Relaxed structures from a DFT study of GaEt3 adsorbed on fluorinated wurtzite ZnO(10-10), with 11.9 F per nm²

They can include metastable forms and reference structures, such as a clean host or a free molecule. Learned potentials proposed many of the starting structures, and made any amorphous part.

A slab (C6F32GaH15O48Zn64), relaxed in r2SCAN+rVV10 with the first 72 atoms held:
166
Lattice="12.9027 0 0 0 10.3924 0 0 0 34" pbc="T T F"
F 0.228 5.084 5
F 6.679 5.086 5.002
F 0.231 10.291 5
F 6.679 10.28 5.001
F 3.348 4.795 5.56
F 9.8 4.792 5.567
F 3.35 9.99 5.565
F 9.803 9.985 5.575
Zn 5.143 0.086 6.165
Zn 11.598 0.092 6.163
Zn 5.142 5.278 6.165
Zn 11.596 5.282 6.166
Zn 1.609 5.006 6.352
Zn 8.059 5.004 6.354
Zn 1.609 10.204 6.354
Zn 8.057 10.197 6.355
O 4.894 1.881 6.752
O 11.345 1.885 6.753
O 4.891 7.072 6.755
O 11.343 7.074 6.755
F 1.657 1.815 6.924
F 8.106 1.809 6.923
F 1.655 7.01 6.924
F 8.105 7.008 6.924
Zn 6.365 2.623 7.646
Zn 12.816 2.628 7.646
O 0.067 4.546 7.565
O 6.515 4.541 7.564
Zn 6.362 7.818 7.645
Zn 12.815 7.821 7.645
O 0.065 9.74 7.562
O 6.511 9.736 7.564
Zn 3.394 2.386 7.68
Zn 9.843 2.387 7.68
Zn 3.392 7.582 7.68
Zn 9.842 7.583 7.68
F 2.96 4.326 7.984
F 9.396 4.321 7.989
F 2.952 9.521 7.987
F 9.393 9.515 7.994
Zn 0.012 5.168 9.414
Zn 6.463 5.165 9.413
Zn 0.011 10.362 9.412
Zn 6.462 10.361 9.413
O 0.015 1.943 9.505
O 6.466 1.941 9.506
O 0.015 7.141 9.506
O 6.466 7.138 9.506
O 3.229 1.921 9.574
O 9.68 1.92 9.573
O 3.228 7.118 9.574
O 9.68 7.115 9.574
Zn 3.212 5.186 9.766
Zn 9.664 5.185 9.766
Zn 3.213 10.382 9.767
Zn 9.664 10.382 9.767
Zn 1.595 2.583 10.441
Zn 4.875 2.57 10.447
Zn 8.046 2.583 10.441
Zn 11.327 2.569 10.447
Zn 1.595 7.781 10.441
Zn 4.876 7.765 10.447
Zn 8.047 7.78 10.441
Zn 11.326 7.766 10.447
O 1.552 4.545 10.519
O 4.884 4.542 10.481
O 8.002 4.544 10.52
O 11.336 4.541 10.481
O 1.551 9.742 10.519
O 4.884 9.737 10.481
O 8.002 9.741 10.52
O 11.336 9.738 10.481
Zn 4.892 0.001 12.332
O 1.583 1.932 12.296
O 8.016 1.946 12.307
O 11.337 1.932 12.342
O 4.898 1.966 12.328
O 4.894 7.135 12.3
O 1.602 7.159 12.293
O 8.036 7.176 12.337
Zn 1.543 5.201 12.38
Zn 4.866 5.165 12.351
Zn 7.997 5.206 12.373
Zn 11.341 5.185 12.351
O 11.342 7.165 12.366
Zn 11.345 10.349 12.355
Zn 1.539 10.365 12.388
Zn 8.041 10.374 12.387
Zn 9.675 2.636 13.032
Zn 3.218 2.61 13.061
Zn 3.236 7.805 13.062
O 3.202 4.551 13.232
O 9.662 4.575 13.218
Zn 9.685 7.763 13.158
O 3.231 9.748 13.199
O 6.441 4.532 13.315
O 12.887 4.55 13.315
Zn 6.432 7.793 13.342
O 9.7 9.72 13.302
O 6.451 9.762 13.326
Zn 0.038 2.603 13.372
Zn 6.471 2.56 13.409
Zn 0.056 7.703 13.44
O 12.877 9.685 13.37
F 9.33 1.889 14.837
F 3.312 1.835 14.876
F 3.501 7.014 14.855
F 9.441 6.923 15.016
Zn 9.825 4.885 15.149
Zn 3.264 5.021 15.129
O 0.47 6.921 15.127
Zn 3.425 10.243 15.076
Zn 9.807 10.338 15.128
Zn 12.837 0.045 15.167
Zn 6.31 0.059 15.181
O 0.266 1.945 15.151
Zn 6.253 5.173 15.158
O 6.391 7.115 15.173
O 6.439 1.978 15.279
Zn 12.76 5.148 15.264
F 8.085 9.629 15.793
F 1.689 9.716 15.811
F 8.038 4.492 15.908
O 11.318 4.183 15.96
F 1.641 4.374 16.018
O 4.773 4.525 16.089
O 4.865 9.663 16.075
Zn 7.878 7.609 16.223
O 11.26 0.207 16.267
Zn 4.836 7.787 16.417
Zn 11.432 2.331 16.51
Zn 1.524 2.389 16.544
Zn 7.877 2.492 16.545
Zn 1.357 7.779 16.545
Zn 4.946 2.695 16.589
F 3.085 7.49 17.303
F 3.222 2.175 17.365
F 9.557 2.267 17.357
F 12.896 8.614 17.59
F 8.975 7.852 17.73
F 0.039 2.142 17.793
F 6.441 2.605 17.846
F 6.346 7.565 17.785
Zn 11.439 9.894 18.059
H 6.567 10.275 18.341
H 8.288 0.154 18.609
H 8.849 5.398 18.724
H 7.095 5.185 18.769
C 7.381 10.128 19.061
Ga 7.652 8.201 19.182
C 7.982 5.339 19.387
H 9.882 1.585 19.844
C 10.938 10.067 19.92
H 8.105 4.443 19.999
H 10.05 9.451 20.103
H 6.907 1.513 20.208
H 11.592 1.731 20.207
C 7.856 6.595 20.258
C 7.061 0.446 20.376
C 10.708 1.114 20.38
H 11.751 9.601 20.485
H 6.151 0.052 20.835
H 6.997 6.516 20.931
H 8.736 6.717 20.895
H 7.87 0.335 21.1
H 10.479 1.159 21.45

A slab (C6F32GaH15O48Zn64), relaxed in r2SCAN+rVV10 with the first 72 atoms held:
166
Lattice="12.9027 0 0 0 10.3924 0 0 0 34" pbc="T T F"
F 0.228 5.084 5
F 6.679 5.086 5.002
F 0.231 10.291 5
F 6.679 10.28 5.001
F 3.348 4.795 5.56
F 9.8 4.792 5.567
F 3.35 9.99 5.565
F 9.803 9.985 5.575
Zn 5.143 0.086 6.165
Zn 11.598 0.092 6.163
Zn 5.142 5.278 6.165
Zn 11.596 5.282 6.166
Zn 1.609 5.006 6.352
Zn 8.059 5.004 6.354
Zn 1.609 10.204 6.354
Zn 8.057 10.197 6.355
O 4.894 1.881 6.752
O 11.345 1.885 6.753
O 4.891 7.072 6.755
O 11.343 7.074 6.755
F 1.657 1.815 6.924
F 8.106 1.809 6.923
F 1.655 7.01 6.924
F 8.105 7.008 6.924
Zn 6.365 2.623 7.646
Zn 12.816 2.628 7.646
O 0.067 4.546 7.565
O 6.515 4.541 7.564
Zn 6.362 7.818 7.645
Zn 12.815 7.821 7.645
O 0.065 9.74 7.562
O 6.511 9.736 7.564
Zn 3.394 2.386 7.68
Zn 9.843 2.387 7.68
Zn 3.392 7.582 7.68
Zn 9.842 7.583 7.68
F 2.96 4.326 7.984
F 9.396 4.321 7.989
F 2.952 9.521 7.987
F 9.393 9.515 7.994
Zn 0.012 5.168 9.414
Zn 6.463 5.165 9.413
Zn 0.011 10.362 9.412
Zn 6.462 10.361 9.413
O 0.015 1.943 9.505
O 6.466 1.941 9.506
O 0.015 7.141 9.506
O 6.466 7.138 9.506
O 3.229 1.921 9.574
O 9.68 1.92 9.573
O 3.228 7.118 9.574
O 9.68 7.115 9.574
Zn 3.212 5.186 9.766
Zn 9.664 5.185 9.766
Zn 3.213 10.382 9.767
Zn 9.664 10.382 9.767
Zn 1.595 2.583 10.441
Zn 4.875 2.57 10.447
Zn 8.046 2.583 10.441
Zn 11.327 2.569 10.447
Zn 1.595 7.781 10.441
Zn 4.876 7.765 10.447
Zn 8.047 7.78 10.441
Zn 11.326 7.766 10.447
O 1.552 4.545 10.519
O 4.884 4.542 10.481
O 8.002 4.544 10.52
O 11.336 4.541 10.481
O 1.551 9.742 10.519
O 4.884 9.737 10.481
O 8.002 9.741 10.52
O 11.336 9.738 10.481
Zn 11.347 0.002 12.331
O 1.559 1.946 12.309
O 4.886 1.925 12.34
O 8.023 1.937 12.299
O 11.35 1.971 12.332
Zn 4.892 5.176 12.35
Zn 11.345 5.178 12.347
O 11.361 7.149 12.319
O 1.573 7.182 12.326
O 8.056 7.155 12.292
Zn 1.555 5.215 12.371
Zn 8.004 5.195 12.381
O 4.881 7.157 12.356
Zn 4.88 10.344 12.354
Zn 1.585 10.372 12.392
Zn 7.988 10.371 12.38
Zn 3.222 2.626 13.031
Zn 9.668 2.608 13.05
Zn 9.696 7.806 13.052
O 9.675 4.55 13.216
O 3.215 4.559 13.198
Zn 3.223 7.748 13.163
O 9.676 9.751 13.191
O 6.445 4.54 13.31
O 0.004 4.567 13.341
O 3.243 9.708 13.309
O 12.896 9.768 13.329
Zn 0.021 2.595 13.405
Zn 6.478 2.591 13.385
Zn 6.494 7.703 13.407
Zn 0.005 7.796 13.394
O 6.425 9.686 13.357
F 2.932 1.865 14.842
F 9.641 1.82 14.866
F 2.928 6.863 14.949
F 9.797 7.031 14.878
Zn 3.375 4.906 15.131
Zn 9.813 5.004 15.1
O 6.818 6.955 15.13
Zn 9.853 10.236 15.066
Zn 3.362 10.296 15.143
Zn 6.395 0.016 15.157
Zn 12.716 0.091 15.169
O 6.684 1.921 15.177
Zn 6.295 5.149 15.244
Zn 12.793 5.261 15.194
O 0.036 7.189 15.241
O 12.892 2.005 15.263
F 8.124 9.629 15.812
F 1.589 9.8 15.845
O 4.861 4.167 15.926
F 1.618 4.438 15.926
F 8.126 4.425 15.952
O 11.301 4.567 16.099
O 11.284 9.696 16.086
O 4.838 0.089 16.293
Zn 8.065 7.626 16.336
Zn 1.506 7.779 16.418
Zn 5.018 2.322 16.517
Zn 1.488 2.441 16.5
Zn 8.012 2.445 16.498
Zn 11.485 2.744 16.62
Zn 11.475 7.863 16.579
F 3.196 8.204 17.198
F 9.717 2.281 17.338
F 3.166 2.177 17.353
F 9.662 7.489 17.352
F 6.624 8.276 17.657
F 6.54 2.378 17.785
F 0.082 2.519 17.842
F 0.116 7.726 17.787
Zn 4.703 9.353 17.826
H 4.929 6.093 17.938
H 8.974 9.766 18.406
H 7.68 0.539 18.713
C 4.701 5.954 18.998
H 4.453 4.898 19.132
H 3.802 6.536 19.214
C 8.462 10.331 19.187
H 4.227 1.352 19.424
H 9.19 0.636 19.607
Ga 6.497 8.2 19.626
H 6.741 5.728 19.697
H 3.441 9.39 19.761
C 4.515 9.621 19.804
C 5.873 6.369 19.889
C 4.74 0.708 20.141
H 5.794 0.982 20.115
C 7.89 9.405 20.262
H 8.681 8.778 20.685
H 4.81 8.996 20.663
H 5.628 6.229 20.946
H 4.351 0.951 21.133
H 7.481 9.982 21.097

A slab (C6F32GaH15O48Zn64), relaxed in r2SCAN+rVV10 with the first 72 atoms held:
166
Lattice="12.9027 0 0 0 10.3924 0 0 0 34" pbc="T T F"
F 0.228 5.084 5
F 6.679 5.086 5.002
F 0.231 10.291 5
F 6.679 10.28 5.001
F 3.348 4.795 5.56
F 9.8 4.792 5.567
F 3.35 9.99 5.565
F 9.803 9.985 5.575
Zn 5.143 0.086 6.165
Zn 11.598 0.092 6.163
Zn 5.142 5.278 6.165
Zn 11.596 5.282 6.166
Zn 1.609 5.006 6.352
Zn 8.059 5.004 6.354
Zn 1.609 10.204 6.354
Zn 8.057 10.197 6.355
O 4.894 1.881 6.752
O 11.345 1.885 6.753
O 4.891 7.072 6.755
O 11.343 7.074 6.755
F 1.657 1.815 6.924
F 8.106 1.809 6.923
F 1.655 7.01 6.924
F 8.105 7.008 6.924
Zn 6.365 2.623 7.646
Zn 12.816 2.628 7.646
O 0.067 4.546 7.565
O 6.515 4.541 7.564
Zn 6.362 7.818 7.645
Zn 12.815 7.821 7.645
O 0.065 9.74 7.562
O 6.511 9.736 7.564
Zn 3.394 2.386 7.68
Zn 9.843 2.387 7.68
Zn 3.392 7.582 7.68
Zn 9.842 7.583 7.68
F 2.96 4.326 7.984
F 9.396 4.321 7.989
F 2.952 9.521 7.987
F 9.393 9.515 7.994
Zn 0.012 5.168 9.414
Zn 6.463 5.165 9.413
Zn 0.011 10.362 9.412
Zn 6.462 10.361 9.413
O 0.015 1.943 9.505
O 6.466 1.941 9.506
O 0.015 7.141 9.506
O 6.466 7.138 9.506
O 3.229 1.921 9.574
O 9.68 1.92 9.573
O 3.228 7.118 9.574
O 9.68 7.115 9.574
Zn 3.212 5.186 9.766
Zn 9.664 5.185 9.766
Zn 3.213 10.382 9.767
Zn 9.664 10.382 9.767
Zn 1.595 2.583 10.441
Zn 4.875 2.57 10.447
Zn 8.046 2.583 10.441
Zn 11.327 2.569 10.447
Zn 1.595 7.781 10.441
Zn 4.876 7.765 10.447
Zn 8.047 7.78 10.441
Zn 11.326 7.766 10.447
O 1.552 4.545 10.519
O 4.884 4.542 10.481
O 8.002 4.544 10.52
O 11.336 4.541 10.481
O 1.551 9.742 10.519
O 4.884 9.737 10.481
O 8.002 9.741 10.52
O 11.336 9.738 10.481
O 1.621 1.954 12.29
O 4.928 1.951 12.311
O 8.033 1.984 12.33
Zn 11.331 5.147 12.347
Zn 4.883 5.189 12.34
O 1.576 7.133 12.298
O 11.326 7.123 12.339
O 4.892 7.16 12.337
O 8.005 7.151 12.312
Zn 11.344 10.386 12.347
Zn 7.995 0.019 12.372
O 11.344 1.971 12.364
Zn 1.548 5.173 12.376
Zn 8.012 5.183 12.379
Zn 1.558 10.39 12.383
Zn 4.89 10.373 12.354
Zn 9.665 7.854 13.015
Zn 3.258 2.586 13.07
Zn 3.219 7.811 13.061
Zn 9.678 2.544 13.174
O 3.215 4.535 13.206
O 3.221 9.749 13.234
O 9.667 9.784 13.212
O 9.677 4.511 13.262
O 12.882 4.48 13.336
O 6.439 4.571 13.337
O 12.893 9.743 13.308
O 6.451 9.758 13.347
Zn 0.067 2.498 13.418
Zn 6.464 2.595 13.405
Zn 0.023 7.798 13.352
Zn 6.463 7.788 13.416
F 9.389 7.105 14.834
F 3.543 1.837 14.874
F 3.133 6.968 14.862
F 9.455 1.733 15.014
O 0.482 1.728 15.11
Zn 3.364 4.97 15.092
Zn 9.763 5.125 15.072
Zn 12.822 5.21 15.119
Zn 9.833 10.141 15.146
Zn 3.337 10.246 15.125
Zn 6.333 0.073 15.2
O 6.531 1.99 15.247
Zn 6.257 5.27 15.184
O 0.202 7.126 15.151
O 6.442 7.185 15.273
Zn 12.759 10.352 15.25
F 1.617 4.492 15.906
F 8.05 4.576 15.866
O 11.319 9.371 15.932
F 8.078 9.645 15.925
F 1.672 9.572 15.953
O 4.823 4.486 16.091
O 4.841 9.742 16.082
O 11.24 5.302 16.202
Zn 11.409 7.489 16.385
Zn 1.611 7.585 16.384
Zn 7.929 2.585 16.497
Zn 7.927 7.655 16.509
Zn 1.393 2.503 16.558
Zn 4.954 2.634 16.553
Zn 5.03 7.936 16.635
F 3.116 2.308 17.322
F 9.613 7.38 17.343
F 3.253 7.457 17.335
F 9.569 2.969 17.449
F 12.781 3.008 17.668
Zn 11.144 4.068 17.723
F 0.087 7.392 17.746
F 6.475 2.493 17.79
F 6.529 7.728 17.853
H 12.495 9.954 18.348
H 1.928 5.423 18.593
H 10.714 5.885 18.793
H 12.379 4.989 18.958
C 11.487 5.433 19.428
H 10.598 8.71 19.446
C 12.298 10.061 19.418
H 11.716 0.589 19.542
C 2.018 5.409 19.685
Ga 12.593 7.179 19.764
H 3.072 5.219 19.904
H 0.355 10.213 19.917
H 1.454 4.542 20.041
H 2.171 7.543 20.022
C 11.552 8.838 19.966
C 1.522 6.711 20.317
H 10.422 3.872 20.599
C 11.02 4.777 20.728
H 11.309 8.985 21.023
H 11.88 4.509 21.344
H 10.413 5.476 21.306
H 1.585 6.654 21.408

A slab (C6F32GaH15O48Zn64), relaxed in r2SCAN+rVV10 with the first 72 atoms held:
166
Lattice="12.9027 0 0 0 10.3924 0 0 0 34" pbc="T T F"
F 0.228 5.084 5
F 6.679 5.086 5.002
F 0.231 10.291 5
F 6.679 10.28 5.001
F 3.348 4.795 5.56
F 9.8 4.792 5.567
F 3.35 9.99 5.565
F 9.803 9.985 5.575
Zn 5.143 0.086 6.165
Zn 11.598 0.092 6.163
Zn 5.142 5.278 6.165
Zn 11.596 5.282 6.166
Zn 1.609 5.006 6.352
Zn 8.059 5.004 6.354
Zn 1.609 10.204 6.354
Zn 8.057 10.197 6.355
O 4.894 1.881 6.752
O 11.345 1.885 6.753
O 4.891 7.072 6.755
O 11.343 7.074 6.755
F 1.657 1.815 6.924
F 8.106 1.809 6.923
F 1.655 7.01 6.924
F 8.105 7.008 6.924
Zn 6.365 2.623 7.646
Zn 12.816 2.628 7.646
O 0.067 4.546 7.565
O 6.515 4.541 7.564
Zn 6.362 7.818 7.645
Zn 12.815 7.821 7.645
O 0.065 9.74 7.562
O 6.511 9.736 7.564
Zn 3.394 2.386 7.68
Zn 9.843 2.387 7.68
Zn 3.392 7.582 7.68
Zn 9.842 7.583 7.68
F 2.96 4.326 7.984
F 9.396 4.321 7.989
F 2.952 9.521 7.987
F 9.393 9.515 7.994
Zn 0.012 5.168 9.414
Zn 6.463 5.165 9.413
Zn 0.011 10.362 9.412
Zn 6.462 10.361 9.413
O 0.015 1.943 9.505
O 6.466 1.941 9.506
O 0.015 7.141 9.506
O 6.466 7.138 9.506
O 3.229 1.921 9.574
O 9.68 1.92 9.573
O 3.228 7.118 9.574
O 9.68 7.115 9.574
Zn 3.212 5.186 9.766
Zn 9.664 5.185 9.766
Zn 3.213 10.382 9.767
Zn 9.664 10.382 9.767
Zn 1.595 2.583 10.441
Zn 4.875 2.57 10.447
Zn 8.046 2.583 10.441
Zn 11.327 2.569 10.447
Zn 1.595 7.781 10.441
Zn 4.876 7.765 10.447
Zn 8.047 7.78 10.441
Zn 11.326 7.766 10.447
O 1.552 4.545 10.519
O 4.884 4.542 10.481
O 8.002 4.544 10.52
O 11.336 4.541 10.481
O 1.551 9.742 10.519
O 4.884 9.737 10.481
O 8.002 9.741 10.52
O 11.336 9.738 10.481
O 8.02 1.93 12.293
O 11.342 1.932 12.329
O 1.585 1.966 12.332
O 4.856 1.966 12.349
Zn 11.31 5.179 12.337
O 1.588 7.145 12.313
O 11.36 7.144 12.309
O 4.909 7.163 12.337
O 8.066 7.157 12.292
Zn 4.885 10.388 12.341
Zn 1.591 0 12.39
Zn 1.554 5.175 12.388
Zn 4.869 5.187 12.35
Zn 7.983 5.202 12.381
Zn 8.011 10.361 12.38
Zn 11.351 10.354 12.35
Zn 9.676 2.601 13.04
Zn 3.209 2.669 13.125
Zn 3.234 7.802 13.065
Zn 9.702 7.781 13.089
O 9.645 4.538 13.209
O 9.674 9.729 13.22
Zn 6.479 2.592 13.339
O 6.417 4.545 13.331
O 12.865 4.507 13.272
O 3.232 4.613 13.296
O 0.02 9.712 13.309
O 3.262 9.749 13.287
Zn 0.007 2.544 13.425
Zn 0.022 7.74 13.393
Zn 6.503 7.73 13.396
O 6.425 9.714 13.355
F 9.534 1.792 14.842
F 3.037 1.784 14.917
F 9.96 6.975 14.88
F 3.131 7.19 14.93
Zn 6.378 0.042 15.142
Zn 9.78 4.984 15.105
Zn 12.704 5.154 15.138
O 6.908 6.967 15.087
Zn 9.841 10.227 15.102
O 6.597 1.975 15.166
Zn 3.246 5.168 15.21
Zn 6.309 5.189 15.215
O 0.017 7.061 15.211
Zn 3.391 10.156 15.169
Zn 12.797 10.317 15.186
O 0.004 1.846 15.251
F 1.535 4.178 15.546
F 1.655 9.489 15.833
F 8.09 4.425 15.94
F 8.087 9.724 15.901
O 11.258 4.39 16.046
O 4.797 4.372 16.071
O 11.289 9.636 16.063
O 4.847 0.119 16.332
Zn 4.987 2.295 16.409
Zn 1.492 2.397 16.468
Zn 7.984 2.465 16.485
Zn 1.444 7.434 16.528
Zn 7.878 7.723 16.496
Zn 11.382 7.784 16.51
Zn 11.475 2.586 16.603
F 2.61 5.952 17.041
F 9.677 2.145 17.307
F 9.559 7.496 17.32
H 3.099 8.377 17.322
F 3.206 2.511 17.366
F 6.327 8.241 17.574
F 6.463 2.7 17.694
F 0.098 2.432 17.815
F 12.877 7.62 17.777
Zn 4.414 4.794 17.883
Ga 5.07 9.625 18.092
H 2.238 0.267 18.234
C 3.321 8.758 18.334
C 2.276 9.753 18.846
H 7.116 0.495 18.898
H 1.268 9.334 18.882
H 3.389 7.878 18.977
C 6.163 0.234 19.365
H 5.684 1.179 19.627
C 4.345 5.101 19.774
H 2.291 5.849 19.825
H 2.532 10.08 19.856
H 4.834 6.057 19.981
H 2.422 4.123 20.113
H 4.953 4.328 20.251
C 2.909 5.083 20.298
H 6.897 8.822 20.355
C 6.393 9.757 20.607
H 5.453 9.498 21.101
H 7.014 10.273 21.343
H 2.883 5.26 21.378

A slab (F32O48Zn64), relaxed in r2SCAN+rVV10 with the first 72 atoms held:
144
Lattice="12.9027 0 0 0 10.3924 0 0 0 30" pbc="T T F"
F 0.228 5.084 5
F 6.679 5.086 5.002
F 0.231 10.291 5
F 6.679 10.28 5.001
F 3.348 4.795 5.56
F 9.8 4.792 5.567
F 3.35 9.99 5.565
F 9.803 9.985 5.575
Zn 5.143 0.086 6.165
Zn 11.598 0.092 6.163
Zn 5.142 5.278 6.165
Zn 11.596 5.282 6.166
Zn 1.609 5.006 6.352
Zn 8.059 5.004 6.354
Zn 1.609 10.204 6.354
Zn 8.057 10.197 6.355
O 4.894 1.881 6.752
O 11.345 1.885 6.753
O 4.891 7.072 6.755
O 11.343 7.074 6.755
F 1.657 1.815 6.924
F 8.106 1.809 6.923
F 1.655 7.01 6.924
F 8.105 7.008 6.924
Zn 6.365 2.623 7.646
Zn 12.816 2.628 7.646
O 0.067 4.546 7.565
O 6.515 4.541 7.564
Zn 6.362 7.818 7.645
Zn 12.815 7.821 7.645
O 0.065 9.74 7.562
O 6.511 9.736 7.564
Zn 3.394 2.386 7.68
Zn 9.843 2.387 7.68
Zn 3.392 7.582 7.68
Zn 9.842 7.583 7.68
F 2.96 4.326 7.984
F 9.396 4.321 7.989
F 2.952 9.521 7.987
F 9.393 9.515 7.994
Zn 0.012 5.168 9.414
Zn 6.463 5.165 9.413
Zn 0.011 10.362 9.412
Zn 6.462 10.361 9.413
O 0.015 1.943 9.505
O 6.466 1.941 9.506
O 0.015 7.141 9.506
O 6.466 7.138 9.506
O 3.229 1.921 9.574
O 9.68 1.92 9.573
O 3.228 7.118 9.574
O 9.68 7.115 9.574
Zn 3.212 5.186 9.766
Zn 9.664 5.185 9.766
Zn 3.213 10.382 9.767
Zn 9.664 10.382 9.767
Zn 1.595 2.583 10.441
Zn 4.875 2.57 10.447
Zn 8.046 2.583 10.441
Zn 11.327 2.569 10.447
Zn 1.595 7.781 10.441
Zn 4.876 7.765 10.447
Zn 8.047 7.78 10.441
Zn 11.326 7.766 10.447
O 1.552 4.545 10.519
O 4.884 4.542 10.481
O 8.002 4.544 10.52
O 11.336 4.541 10.481
O 1.551 9.742 10.519
O 4.884 9.737 10.481
O 8.002 9.741 10.52
O 11.336 9.738 10.481
O 1.569 1.938 12.312
O 8.038 1.948 12.299
O 11.353 1.929 12.313
Zn 1.526 5.224 12.344
Zn 4.976 5.2 12.321
Zn 11.333 5.175 12.336
O 8.044 7.125 12.277
O 11.348 7.145 12.324
O 1.58 7.184 12.342
O 4.858 7.173 12.341
O 4.909 1.964 12.365
Zn 7.964 5.164 12.425
Zn 1.563 10.366 12.377
Zn 4.909 10.382 12.351
Zn 8.001 10.381 12.39
Zn 11.324 10.352 12.362
Zn 3.22 2.577 13.045
Zn 9.687 2.576 13.073
O 3.232 4.537 13.067
Zn 3.224 7.825 13.133
Zn 9.666 7.776 13.076
O 9.678 4.521 13.173
O 9.661 9.721 13.242
O 0.003 4.526 13.312
O 0.004 9.728 13.329
O 3.238 9.774 13.295
Zn 0.001 2.551 13.385
Zn 6.529 2.65 13.406
Zn 6.491 7.742 13.364
Zn 12.894 7.763 13.409
O 6.433 9.728 13.352
O 6.404 4.598 13.455
F 9.822 1.775 14.878
Zn 3.487 4.996 14.85
F 9.739 6.949 14.874
F 2.885 2.036 14.987
F 3.038 6.961 14.984
O 6.827 1.902 15.147
Zn 9.862 4.958 15.064
O 6.714 7.179 15.125
Zn 3.38 10.332 15.134
O 0.034 1.903 15.221
Zn 12.742 5.196 15.156
O 0.003 7.104 15.24
Zn 9.795 10.158 15.15
Zn 6.384 10.363 15.204
Zn 12.832 10.367 15.193
Zn 6.369 5.371 15.631
F 8.157 4.322 15.739
F 1.724 4.53 15.839
F 1.726 9.473 15.862
O 11.318 4.396 16.048
F 8.086 9.603 15.973
O 4.75 4.31 16.096
O 11.329 9.698 16.07
O 4.796 0.384 16.197
Zn 5.17 2.284 16.352
Zn 1.42 2.536 16.446
Zn 8.058 2.465 16.532
Zn 11.431 2.555 16.548
Zn 8.041 7.447 16.463
Zn 1.517 7.46 16.458
Zn 11.506 7.89 16.627
F 9.733 7.537 17.34
F 9.713 2.135 17.373
F 7.056 6.062 17.427
Zn 3.506 4.723 17.506
F 2.743 6.405 17.636
F 6.518 2.672 17.714
F 2.936 2.919 17.671
F 0.047 2.477 17.792
F 0.157 7.742 17.797
